Computed properties of Sn3HgS4 (P-43m)

This crystal was derived from Mg3HgS4 (P-43m; itself a constructed crystal) by replacing Mg by Sn.

r2SCAN: meta-GGA DFT (VASP), gave the structure
PBEsol: plane-wave DFT (GPAW), relaxed for itself
PET-OMAD-S: machine-learned potential, relaxed for itself
LC-ωPBE: hybrid DFT (VASP), relaxed for itself

Computing times, on virtual CPUs of a shared Intel Xeon server
Method | k-points | One run
r2SCAN (VASP) | 5×5×5 | not given
PBEsol (GPAW) | 5×5×5 | 76 s on 2 CPUs
r2SCAN-L (VASP) | 5×5×5 | not given
HSE06 (VASP) | 3×3×3 | not given
LC-ωPBE (VASP) | 3×3×3 | not given
PET-OMAD-S | n/a | under 1 s on 1 CPU
One run is the wall time to compute the 8-atom cell from scratch, at fixed geometry with those k-points, plus any analysis of its bands, orbitals and charges, which differs between methods. Semilocal runs correct the energies, forces and stresses of HSE06 (VASP) and LC-ωPBE (VASP) for a coarse k-mesh, and a single run's time leaves them out.

A machine-learned potential finds that this structure, once disturbed, distorts and gains at least 160 meV per atom. The formation energy's elemental references include the S8 molecule. LC-ωPBE is a long-range-corrected hybrid that was made for molecules, and leaves out a solid's screening.

The crystal is cubic (P-43m). Its primitive cell in JSON:
{"lattice_angstrom": [[6.3488, 0.0, 0.0], [0.0, 6.3488, 0.0], [0.0, 0.0, 6.3488]], "species": ["Sn", "Sn", "Sn", "S", "S", "S", "S", "Hg"], "fractional": [[0.0, 0.5, 0.5], [0.5, 0.0, 0.5], [0.5, 0.5, 0.0], [0.2368, 0.2368, 0.2368], [0.2368, 0.7632, 0.7632], [0.7632, 0.7632, 0.2368], [0.7632, 0.2368, 0.7632], [0.0, 0.0, 0.0]]}

Sn has 4 S at 2.80 Å; Hg has 4 S at 2.60 Å.

At 0 K, r2SCAN finds it unstable against strain.

Property | r2SCAN | PBEsol | PET-OMAD-S | LC-ωPBE
Formation energy (eV/atom) | −0.093 | −0.125 | −0.134 | n/a
Volume per atom (Å³) | 31.99 | 31.04 | 30.95 | 31.24
Highest TO phonon at Γ (cm⁻¹) | n/a | 234 | 242 | n/a

It has no band gap in r2SCAN.